Relaxed surfaces of SiGeZr2Se2 (P-4m2)

Miller indices refer to the conventional cell with roughly a = 3.6 Å, c = 8.5 Å. A slab's termination, or an adsorbate's site, needn't be the most stable one. Unless it was free, the lattice is the bulk crystal's, which may come from another functional.

A (001) slab (2 Ge, 4 Se, 2 Si and 4 Zr atoms), relaxed in r2SCAN:
12
Lattice="3.6671 0 0 0 3.6671 0 0 0 29.8" pbc="T T F"
Se 0 1.834 7.417
Zr 1.834 0 8.522
Si 0 0 10.677
Ge 1.834 1.834 10.679
Zr 0 1.834 12.855
Se 1.834 0 13.851
Se 0 1.834 15.949
Zr 1.834 0 16.945
Si 0 0 19.123
Ge 1.834 1.834 19.121
Zr 0 1.834 21.278
Se 1.834 0 22.383
